Relaxed structures: I-4 Ni3P(101) on Pnma ScAlO3(110)

2 cells of Ni3P(101) on 2 of ScAlO3(110), with [010] along [1-10]; the film is strained by +0.4% and +0.1% in the plane and −0.2% along its normal. The learned potential PET-MAD placed the film on the substrate, for up to three pairs of terminations. DFT then relaxed up to 6 Å on each side of the interface, with the rest of the substrate held and the rest of the film rigid, and the same atoms of each slab alone.

The interface (36 Al, 72 Ni, 108 O, 24 P and 36 Sc atoms), relaxed in r2SCAN+rVV10:
276
Lattice="0 8.8816 0 -9.8511 0 0 0 0 44.8" pbc="T T F"
O -7.998 6.829 6.739
O -3.072 6.829 6.739
Sc -9.768 6.394 7.232
Sc -4.843 6.394 7.232
O -5.65 8.263 7.182
O -0.724 8.263 7.182
O -5.982 4.434 7.329
O -1.056 4.434 7.329
Al -7.2 7.757 7.99
Al -2.274 7.757 7.99
Al -9.748 3.493 8.223
Al -4.823 3.493 8.223
O -8.569 2.21 8.335
O -3.644 2.21 8.335
Sc -9.816 0.516 8.71
Sc -4.891 0.516 8.71
O -9.031 5.021 8.84
O -4.105 5.021 8.84
O -6.333 6.539 9.049
O -1.407 6.539 9.049
Sc -7.085 4.671 9.146
Sc -2.159 4.671 9.146
O -8.812 7.615 9.104
O -3.886 7.615 9.104
O -6.874 0.311 9.182
O -1.948 0.311 9.182
O -5.956 2.799 9.439
O -1.03 2.799 9.439
Al -7.49 1.868 10.004
Al -2.565 1.868 10.004
Al -9.761 6.303 10.115
Al -4.835 6.303 10.115
O -8.966 0.933 10.648
O -4.041 0.933 10.648
O -8.021 3.464 10.843
O -3.095 3.464 10.843
Sc -7.483 8.005 10.867
Sc -2.558 8.005 10.867
O -5.838 4.973 11.059
O -0.913 4.973 11.059
O -8.318 6.104 11.222
O -3.392 6.104 11.222
O -5.509 7.624 11.314
O -0.583 7.624 11.314
Sc -5.052 3.058 11.43
Sc -0.127 3.058 11.43
O -6.481 1.282 11.605
O -1.556 1.282 11.605
Al -7.398 4.769 12.14
Al -2.472 4.769 12.14
Al -4.935 0.327 12.183
Al -0.009 0.327 12.183
O -8.329 8.266 12.744
O -3.404 8.266 12.744
Sc -9.747 6.443 12.937
Sc -4.822 6.443 12.937
O -9.266 1.919 13.05
O -4.34 1.919 13.05
O -6.447 3.487 13.21
O -1.522 3.487 13.21
O -8.91 4.528 13.255
O -3.984 4.528 13.255
O -6.803 6.096 13.414
O -1.878 6.096 13.414
Sc -7.285 1.573 13.528
Sc -2.359 1.573 13.528
O -5.867 8.63 13.721
O -0.941 8.63 13.721
Al -4.926 3.24 14.289
Al 0 3.24 14.289
Al -7.388 7.68 14.289
Al -2.463 7.68 14.289
O -8.91 6.73 14.856
O -3.984 6.73 14.856
Sc -7.492 4.907 15.05
Sc -2.567 4.907 15.05
O -7.973 0.383 15.163
O -3.048 0.383 15.163
O -5.867 1.951 15.322
O -0.941 1.951 15.322
O -8.329 2.992 15.367
O -3.404 2.992 15.367
O -5.511 4.56 15.527
O -0.585 4.56 15.527
Sc -5.029 0.036 15.64
Sc -0.104 0.036 15.64
O -6.447 7.094 15.833
O -1.522 7.094 15.833
Al -7.388 1.703 16.401
Al -2.463 1.703 16.401
Al -4.926 6.144 16.401
Al 0 6.144 16.401
O -8.329 5.194 16.969
O -3.404 5.194 16.969
Sc -9.747 3.37 17.162
Sc -4.822 3.37 17.162
O -9.266 7.729 17.275
O -4.34 7.729 17.275
O -6.447 0.415 17.434
O -1.522 0.415 17.434
O -8.91 1.456 17.48
O -3.984 1.456 17.48
O -6.803 3.023 17.639
O -1.878 3.023 17.639
Sc -7.285 7.382 17.752
Sc -2.359 7.382 17.752
O -5.867 5.558 17.945
O -0.941 5.558 17.945
Al -4.926 0.167 18.513
Al 0 0.167 18.513
Al -7.388 4.608 18.513
Al -2.463 4.608 18.513
O -8.91 3.658 19.081
O -3.984 3.658 19.081
Sc -7.492 1.834 19.274
Sc -2.567 1.834 19.274
O -7.973 6.193 19.387
O -3.048 6.193 19.387
O -5.867 7.76 19.547
O -0.941 7.76 19.547
O -8.329 8.802 19.592
O -3.404 8.802 19.592
O -5.511 1.488 19.751
O -0.585 1.488 19.751
Sc -5.029 5.846 19.865
Sc -0.104 5.846 19.865
O -6.447 4.022 20.058
O -1.522 4.022 20.058
Al -9.839 3.073 20.621
Al -4.916 3.078 20.621
Al -7.393 7.522 20.65
Al -2.456 7.511 20.657
O -8.294 2.126 21.195
O -3.373 2.119 21.186
Sc -4.809 0.334 21.359
Sc -9.743 0.358 21.414
O -9.276 4.665 21.493
O -4.34 4.666 21.499
O -6.466 6.19 21.595
O -1.54 6.198 21.641
O -4.021 7.305 21.714
O -8.956 7.311 21.761
Sc -7.308 4.286 21.922
Sc -2.351 4.267 21.922
O -6.781 8.834 21.937
O -1.85 8.801 21.922
O -0.884 2.447 22.141
O -5.815 2.481 22.152
Al -4.982 6.006 22.676
Al -7.303 1.537 22.8
Al -2.377 1.524 22.774
Al -0.109 5.949 22.782
O -3.928 0.598 23.325
O -8.857 0.639 23.41
O -7.912 3.091 23.587
O -3.021 3.086 23.581
Sc -7.708 7.637 23.56
Sc -2.634 7.682 23.64
O -1.063 4.594 23.676
O -5.954 4.666 23.727
O -8.434 5.719 23.784
O -3.479 5.793 23.786
O -5.744 7.28 23.929
Sc -4.972 2.838 24.073
Sc -0.042 2.754 24.122
O -0.746 7.24 24.138
O -1.41 1.072 24.316
O -6.211 1.185 24.421
Al -5.034 8.792 24.559
Al -2.604 4.495 24.728
Al -7.551 4.465 24.761
Al -0.1 8.866 24.85
O -8.522 7.842 25.396
O -3.818 7.891 25.434
Sc -5.068 5.913 25.463
O -9.068 3.958 25.626
O -4.16 4.047 25.594
Sc -9.539 6.035 25.835
O -1.663 5.155 26.115
O -6.925 5.51 26.054
Ni -8.847 2.558 26.982
Ni -9.155 8.727 27.115
Ni -3.729 7.12 27.235
Ni -4.267 4.446 27.546
P -7.366 1.091 27.602
P -2.347 5.471 27.64
Ni -6.279 5.806 27.951
Ni -1.021 1.196 28.084
Ni -6.453 3.03 28.245
Ni -1.464 7.491 28.201
Ni -3.445 0.4 28.273
Ni -8.47 4.683 28.312
P -4.273 2.439 28.366
P -9.18 6.865 28.367
P -0.22 3.165 28.686
P -5.17 7.658 28.696
Ni -2.378 3.512 28.789
Ni -7.368 8.062 28.758
Ni -5.666 0.897 29.206
Ni -0.776 5.332 29.226
Ni -8.547 1.649 29.327
Ni -3.649 6.071 29.392
P -1.93 0.145 29.787
P -6.861 4.574 29.769
Ni -4.776 3.998 29.937
Ni -9.679 8.465 29.896
Ni -3.483 1.784 30.402
Ni -8.423 6.217 30.379
Ni -5.957 6.533 30.396
Ni -1.011 2.109 30.465
Ni -8.963 3.839 30.626
Ni -4.03 8.286 30.608
Ni -6.859 2.538 30.844
Ni -1.92 6.999 30.833
Ni -2.396 4.384 31.085
Ni -7.298 8.806 31.057
P -5.399 1.024 31.458
P -0.478 5.466 31.475
Ni -9.085 1.271 31.91
Ni -4.184 5.731 31.91
Ni -1.678 0.31 32.044
Ni -6.607 4.755 32.027
P -2.438 2.518 32.239
Ni -4.625 3.072 32.169
P -7.359 6.953 32.227
Ni -9.539 7.521 32.151
P -8.133 3.129 32.595
Ni -0.55 3.544 32.627
P -3.209 7.571 32.594
Ni -5.476 7.984 32.627
Ni -3.817 0.884 33.109
Ni -8.743 5.325 33.109
Ni -6.632 1.58 33.191
Ni -1.706 6.02 33.191
P -0.1 0.182 33.646
P -5.025 4.622 33.646
Ni -2.916 4.052 33.785
Ni -7.841 8.492 33.785
Ni -1.647 1.801 34.21
Ni -6.572 6.242 34.21
Ni -9.014 2.127 34.318
Ni -4.088 6.567 34.318
Ni -7.066 3.838 34.438
Ni -2.141 8.279 34.438
Ni -4.963 2.545 34.683
Ni -0.038 6.985 34.683
Ni -0.496 4.346 34.918
Ni -5.421 8.787 34.918
P -3.502 1.019 35.359
P -8.428 5.46 35.359
Ni -7.215 1.266 35.741
Ni -2.29 5.707 35.741
Ni -9.589 0.293 35.812
Ni -4.663 4.734 35.812
P -0.577 2.48 36.102
Ni -2.783 3.068 36.065
P -5.502 6.921 36.102
Ni -7.708 7.508 36.065
P -6.258 3.145 36.442
P -1.332 7.586 36.442
Ni -8.505 3.538 36.497
Ni -3.58 7.979 36.497
Ni -1.875 0.845 36.864
Ni -6.801 5.286 36.864
Ni -4.767 1.558 36.99
Ni -9.692 5.999 36.99
Ni -1.025 4.042 37.506
Ni -5.951 8.483 37.506
P -8.015 0.173 37.637
P -3.09 4.613 37.637
Ni -9.495 1.742 37.867
Ni -4.569 6.182 37.867
Ni -7.007 2.037 38.084
Ni -5 3.732 38.054
Ni -2.082 6.477 38.084
Ni -0.074 8.172 38.054

The strained slab of I-4 Ni3P(101) alone (72 Ni and 24 P atoms), relaxed in r2SCAN+rVV10:
96
Lattice="0 8.8816 0 -9.8511 0 0 0 0 24" pbc="T T F"
Ni -8.781 2.542 6.521
Ni -3.855 6.984 6.522
Ni -9.236 8.85 6.85
Ni -4.311 4.41 6.851
P -7.369 1.045 7.038
P -2.444 5.486 7.04
Ni -1.18 1.313 7.494
Ni -6.106 5.754 7.495
Ni -3.49 0.328 7.592
P -4.277 2.421 7.638
Ni -6.476 3.059 7.562
Ni -8.416 4.768 7.592
P -9.202 6.861 7.638
Ni -1.55 7.5 7.561
P -0.205 3.221 8.039
P -5.131 7.662 8.04
Ni -2.402 3.525 8.1
Ni -7.328 7.966 8.101
Ni -5.686 0.913 8.552
Ni -0.76 5.353 8.552
Ni -8.576 1.594 8.792
Ni -3.651 6.036 8.793
P -1.966 0.133 9.139
P -6.892 4.573 9.139
Ni -4.804 3.98 9.288
Ni -9.729 8.42 9.287
Ni -3.501 1.793 9.703
Ni -8.427 6.233 9.703
Ni -1.033 2.138 9.835
Ni -5.958 6.579 9.835
Ni -8.963 3.853 9.983
Ni -4.037 8.294 9.983
Ni -6.86 2.541 10.203
Ni -1.934 6.982 10.203
Ni -2.387 4.364 10.414
Ni -7.312 8.805 10.414
P -5.407 1.018 10.816
P -0.482 5.458 10.816
Ni -9.107 1.261 11.285
Ni -4.181 5.701 11.285
Ni -1.687 0.303 11.399
Ni -6.613 4.743 11.399
Ni -4.625 3.056 11.52
Ni -9.55 7.497 11.52
P -2.453 2.503 11.592
P -7.379 6.944 11.592
P -8.146 3.116 11.955
Ni -0.56 3.529 11.986
P -3.22 7.557 11.954
Ni -5.486 7.97 11.986
Ni -3.828 0.87 12.468
Ni -6.642 1.565 12.55
Ni -8.753 5.311 12.468
Ni -1.717 6.006 12.55
P -0.11 0.167 13.005
P -5.036 4.608 13.005
Ni -2.926 4.037 13.144
Ni -7.852 8.478 13.144
Ni -1.657 1.787 13.569
Ni -6.583 6.228 13.569
Ni -9.024 2.112 13.677
Ni -4.099 6.553 13.677
Ni -7.077 3.824 13.797
Ni -2.151 8.264 13.797
Ni -4.974 2.53 14.043
Ni -0.048 6.971 14.043
Ni -0.506 4.332 14.278
Ni -5.432 8.773 14.278
P -3.513 1.005 14.719
P -8.438 5.446 14.719
Ni -7.226 1.252 15.1
Ni -2.3 5.693 15.1
Ni -9.599 0.279 15.171
Ni -4.673 4.719 15.171
Ni -2.793 3.054 15.424
Ni -7.718 7.494 15.424
P -0.587 2.466 15.461
P -5.513 6.906 15.461
P -6.268 3.131 15.801
P -1.342 7.572 15.801
Ni -8.516 3.524 15.856
Ni -3.59 7.964 15.856
Ni -1.885 0.831 16.223
Ni -6.811 5.271 16.223
Ni -4.777 1.544 16.349
Ni -9.703 5.984 16.349
Ni -1.036 4.028 16.865
Ni -5.961 8.469 16.865
P -8.026 0.158 16.996
P -3.1 4.599 16.996
Ni -9.505 1.728 17.226
Ni -4.58 6.168 17.226
Ni -7.018 2.022 17.444
Ni -5.011 3.718 17.413
Ni -2.092 6.463 17.444
Ni -0.085 8.158 17.413

The interface (36 Al, 72 Ni, 108 O, 24 P and 36 Sc atoms), relaxed in r2SCAN+rVV10:
276
Lattice="0 8.8816 0 -9.8511 0 0 0 0 44.8" pbc="T T F"
O -7.998 6.829 6.828
O -3.072 6.829 6.828
Sc -9.768 6.394 7.321
Sc -4.843 6.394 7.321
O -5.65 8.263 7.271
O -0.724 8.263 7.271
O -5.982 4.434 7.418
O -1.056 4.434 7.418
Al -7.2 7.757 8.08
Al -2.274 7.757 8.08
Al -9.748 3.493 8.313
Al -4.823 3.493 8.313
O -8.569 2.21 8.424
O -3.644 2.21 8.424
Sc -9.816 0.516 8.8
Sc -4.891 0.516 8.8
O -9.031 5.021 8.93
O -4.105 5.021 8.93
O -6.333 6.539 9.139
O -1.407 6.539 9.139
Sc -7.085 4.671 9.236
Sc -2.159 4.671 9.236
O -8.812 7.615 9.194
O -3.886 7.615 9.194
O -6.874 0.311 9.272
O -1.948 0.311 9.272
O -5.956 2.799 9.529
O -1.03 2.799 9.529
Al -7.49 1.868 10.093
Al -2.565 1.868 10.093
Al -9.761 6.303 10.204
Al -4.835 6.303 10.204
O -8.966 0.933 10.737
O -4.041 0.933 10.737
O -8.021 3.464 10.932
O -3.095 3.464 10.932
Sc -7.483 8.005 10.957
Sc -2.558 8.005 10.957
O -5.838 4.973 11.149
O -0.913 4.973 11.149
O -8.318 6.104 11.311
O -3.392 6.104 11.311
O -5.509 7.624 11.403
O -0.583 7.624 11.403
Sc -5.052 3.058 11.52
Sc -0.127 3.058 11.52
O -6.481 1.282 11.695
O -1.556 1.282 11.695
Al -7.398 4.769 12.229
Al -2.472 4.769 12.229
Al -4.935 0.327 12.272
Al -0.009 0.327 12.272
O -8.329 8.266 12.833
O -3.404 8.266 12.833
Sc -9.747 6.443 13.027
Sc -4.822 6.443 13.027
O -9.266 1.919 13.14
O -4.34 1.919 13.14
O -6.447 3.487 13.299
O -1.522 3.487 13.299
O -8.91 4.528 13.345
O -3.984 4.528 13.345
O -6.803 6.096 13.504
O -1.878 6.096 13.504
Sc -7.285 1.573 13.617
Sc -2.359 1.573 13.617
O -5.867 8.63 13.81
O -0.941 8.63 13.81
Al -4.926 3.24 14.378
Al 0 3.24 14.378
Al -7.388 7.68 14.378
Al -2.463 7.68 14.378
O -8.91 6.73 14.946
O -3.984 6.73 14.946
Sc -7.492 4.907 15.139
Sc -2.567 4.907 15.139
O -7.973 0.383 15.252
O -3.048 0.383 15.252
O -5.867 1.951 15.411
O -0.941 1.951 15.411
O -8.329 2.992 15.457
O -3.404 2.992 15.457
O -5.511 4.56 15.616
O -0.585 4.56 15.616
Sc -5.029 0.036 15.729
Sc -0.104 0.036 15.729
O -6.447 7.094 15.923
O -1.522 7.094 15.923
Al -7.388 1.703 16.49
Al -2.463 1.703 16.49
Al -4.926 6.144 16.49
Al 0 6.144 16.49
O -8.329 5.194 17.058
O -3.404 5.194 17.058
Sc -9.747 3.37 17.251
Sc -4.822 3.37 17.251
O -9.266 7.729 17.365
O -4.34 7.729 17.365
O -6.447 0.415 17.524
O -1.522 0.415 17.524
O -8.91 1.456 17.569
O -3.984 1.456 17.569
O -6.803 3.023 17.728
O -1.878 3.023 17.728
Sc -7.285 7.382 17.842
Sc -2.359 7.382 17.842
O -5.867 5.558 18.035
O -0.941 5.558 18.035
Al -4.926 0.167 18.603
Al 0 0.167 18.603
Al -7.388 4.608 18.603
Al -2.463 4.608 18.603
O -8.91 3.658 19.17
O -3.984 3.658 19.17
Sc -7.492 1.834 19.364
Sc -2.567 1.834 19.364
O -7.973 6.193 19.477
O -3.048 6.193 19.477
O -5.867 7.76 19.636
O -0.941 7.76 19.636
O -8.329 8.802 19.681
O -3.404 8.802 19.681
O -5.511 1.488 19.841
O -0.585 1.488 19.841
Sc -5.029 5.846 19.954
Sc -0.104 5.846 19.954
O -6.447 4.022 20.147
O -1.522 4.022 20.147
Al -9.837 3.078 20.718
Al -4.916 3.075 20.705
Al -7.386 7.522 20.728
Al -2.457 7.513 20.75
O -8.297 2.121 21.289
O -3.378 2.118 21.281
Sc -4.804 0.336 21.474
Sc -9.748 0.355 21.482
O -9.262 4.671 21.579
O -4.332 4.662 21.574
O -6.465 6.199 21.694
O -1.522 6.191 21.698
O -8.933 7.316 21.832
O -4.013 7.304 21.829
Sc -7.294 4.278 22.015
Sc -2.353 4.284 22.023
O -6.772 8.829 22.03
O -1.862 8.811 22.011
O -5.834 2.482 22.238
O -0.874 2.457 22.25
Al -4.983 5.974 22.783
Al -0.073 5.976 22.821
Al -7.315 1.547 22.901
Al -2.383 1.523 22.86
O -8.831 0.599 23.477
O -3.963 0.632 23.45
Sc -7.629 7.629 23.619
O -7.989 3.09 23.708
O -2.976 3.092 23.669
Sc -2.704 7.678 23.749
O -5.942 4.633 23.76
O -1.013 4.642 23.78
O -8.39 5.761 23.857
O -3.477 5.751 23.872
Sc -4.945 2.815 24.14
O -5.687 7.246 24.059
O -0.752 7.264 24.099
Sc -0.134 2.827 24.275
O -1.391 1.052 24.404
O -6.251 1.19 24.503
Al -7.556 4.469 24.82
Al -5.064 8.795 24.787
Al -0.096 8.821 24.755
Al -2.534 4.484 24.879
O -8.663 7.856 25.502
O -3.71 7.957 25.541
Sc -4.869 5.914 25.63
O -4.109 3.991 25.699
O -9.07 4.15 25.77
Sc -9.83 6.039 25.811
O -6.616 5.053 26.147
O -1.887 5.632 26.085
P -1.407 2.847 26.915
P -6.261 7.81 27.162
Ni -3.523 3.237 27.332
Ni -8.403 8.069 27.364
Ni -9.733 1.357 27.591
Ni -4.165 8.532 27.683
Ni -2.316 1.102 27.831
Ni -9.339 3.87 27.758
Ni -7.283 5.631 27.795
Ni -1.585 5.249 27.973
Ni -4.973 6.303 28.1
Ni -6.346 0.843 28.152
Ni -1.016 7.895 28.313
Ni -5.968 3.371 28.444
P -7.922 2.306 28.554
P -2.961 6.81 28.614
Ni -9.168 6.45 29.145
Ni -4.197 1.947 29.213
Ni -1.805 3.048 29.245
Ni -3.792 4.644 29.4
Ni -6.781 7.473 29.387
Ni -8.672 0.26 29.483
P -0.986 0.808 29.518
P -5.985 5.187 29.609
P -0.311 4.616 29.738
Ni -7.913 4.19 29.841
P -5.17 0.126 29.852
Ni -2.917 8.622 29.897
Ni -6.759 1.734 30.431
Ni -9.529 2.423 30.359
Ni -1.83 6.14 30.376
Ni -4.589 6.855 30.456
P -3.358 3.12 30.912
P -8.356 7.551 30.94
Ni -5.473 3.641 31.092
Ni -0.597 8.107 31.061
Ni -1.865 1.51 31.466
Ni -6.817 5.948 31.502
Ni -4.35 1.178 31.598
Ni -9.298 5.61 31.551
Ni -1.325 3.901 31.685
Ni -6.286 8.349 31.73
Ni -8.382 0.756 31.989
Ni -3.431 5.177 31.98
Ni -7.923 3.373 32.179
Ni -2.978 7.807 32.202
P -9.839 2.262 32.604
P -4.913 6.703 32.604
Ni -6.14 2.02 33.044
Ni -1.215 6.461 33.044
Ni -3.694 2.973 33.167
Ni -8.619 7.413 33.167
Ni -0.767 0.214 33.298
Ni -5.692 4.655 33.298
P -2.929 0.775 33.361
P -7.855 5.216 33.361
P -7.099 0.164 33.72
Ni -9.758 4.191 33.739
P -2.173 4.604 33.72
Ni -4.832 8.632 33.739
Ni -8.623 1.715 34.314
Ni -1.555 2.414 34.266
Ni -3.698 6.156 34.314
Ni -6.48 6.854 34.266
P -5.269 3.114 34.796
P -0.343 7.555 34.796
Ni -7.378 3.659 34.929
Ni -2.452 8.1 34.929
Ni -3.758 1.493 35.285
Ni -8.684 5.934 35.285
Ni -6.221 1.185 35.424
Ni -1.296 5.626 35.424
Ni -3.258 3.907 35.527
Ni -8.184 8.348 35.527
Ni -0.443 0.711 35.843
Ni -5.368 5.151 35.843
Ni -9.745 3.466 36.086
Ni -4.819 7.907 36.086
P -1.861 2.262 36.473
P -6.787 6.703 36.473
Ni -8.053 1.922 36.792
Ni -3.128 6.362 36.792
Ni -5.731 2.996 36.984
Ni -0.805 7.437 36.984
Ni -2.725 0.219 37.105
Ni -7.651 4.66 37.105
P -4.876 0.865 37.331
P -9.802 5.306 37.331
Ni -1.822 4.253 37.521
Ni -6.747 8.694 37.521
P -9.032 0.163 37.679
P -4.106 4.603 37.679
Ni -3.517 2.502 37.801
Ni -8.442 6.942 37.801
Ni -0.429 1.913 37.975
Ni -5.355 6.354 37.975

The strained slab of I-4 Ni3P(101) alone (72 Ni and 24 P atoms), relaxed in r2SCAN+rVV10:
96
Lattice="0 8.8816 0 -9.8511 0 0 0 0 24" pbc="T T F"
P -1.418 3.035 6.546
P -6.344 7.476 6.546
Ni -3.496 3.465 6.926
Ni -8.421 7.906 6.927
Ni -9.797 1.422 7.156
Ni -4.87 5.863 7.155
Ni -2.43 1.158 7.316
Ni -7.356 5.599 7.316
Ni -9.389 3.86 7.448
Ni -4.463 8.301 7.448
Ni -6.57 0.673 7.584
Ni -1.645 5.113 7.584
Ni -5.963 3.443 7.796
Ni -1.036 7.884 7.797
P -7.902 2.34 7.965
P -2.977 6.781 7.965
Ni -4.305 1.964 8.659
Ni -9.23 6.405 8.659
Ni -1.818 2.975 8.853
Ni -6.743 7.416 8.853
Ni -8.708 0.217 8.956
P -1.025 0.798 8.984
Ni -3.783 4.657 8.956
P -5.95 5.239 8.984
P -5.267 0.162 9.335
P -0.342 4.603 9.334
Ni -7.85 4.181 9.356
Ni -2.924 8.621 9.356
Ni -6.797 1.757 9.85
Ni -9.505 2.415 9.846
Ni -1.872 6.198 9.849
Ni -4.58 6.855 9.846
P -3.419 3.087 10.409
P -8.344 7.528 10.409
Ni -5.516 3.677 10.543
Ni -0.59 8.117 10.543
Ni -1.868 1.489 10.959
Ni -6.793 5.93 10.959
Ni -4.357 1.163 11.054
Ni -9.283 5.604 11.054
Ni -1.356 3.887 11.206
Ni -6.282 8.327 11.207
Ni -8.376 0.744 11.45
Ni -3.451 5.185 11.45
Ni -7.917 3.362 11.666
Ni -2.992 7.803 11.666
P -9.837 2.258 12.076
P -4.911 6.699 12.076
Ni -6.138 2.016 12.516
Ni -1.213 6.457 12.516
Ni -3.692 2.968 12.638
Ni -8.617 7.409 12.638
Ni -0.765 0.21 12.77
P -2.927 0.771 12.832
Ni -5.69 4.651 12.77
P -7.853 5.212 12.832
P -7.097 0.159 13.191
Ni -9.756 4.187 13.21
P -2.171 4.6 13.191
Ni -4.83 8.627 13.21
Ni -1.553 2.409 13.738
Ni -6.479 6.85 13.738
Ni -8.621 1.711 13.786
Ni -3.696 6.152 13.786
P -5.267 3.11 14.267
P -0.341 7.55 14.267
Ni -7.375 3.655 14.401
Ni -2.45 8.095 14.401
Ni -3.756 1.488 14.756
Ni -8.682 5.929 14.756
Ni -6.219 1.181 14.896
Ni -1.294 5.621 14.896
Ni -3.256 3.902 14.998
Ni -8.181 8.343 14.998
Ni -0.441 0.706 15.314
Ni -5.367 5.147 15.314
Ni -9.743 3.462 15.558
Ni -4.817 7.903 15.558
P -1.859 2.257 15.944
P -6.785 6.698 15.944
Ni -8.051 1.917 16.263
Ni -3.126 6.358 16.263
Ni -5.729 2.992 16.455
Ni -0.803 7.433 16.455
Ni -2.723 0.214 16.577
Ni -7.649 4.655 16.577
P -4.874 0.861 16.802
P -9.8 5.302 16.802
Ni -1.82 4.248 16.993
Ni -6.745 8.689 16.993
P -9.03 0.158 17.15
P -4.104 4.599 17.15
Ni -3.515 2.497 17.272
Ni -8.44 6.938 17.272
Ni -0.427 1.909 17.446
Ni -5.353 6.349 17.446
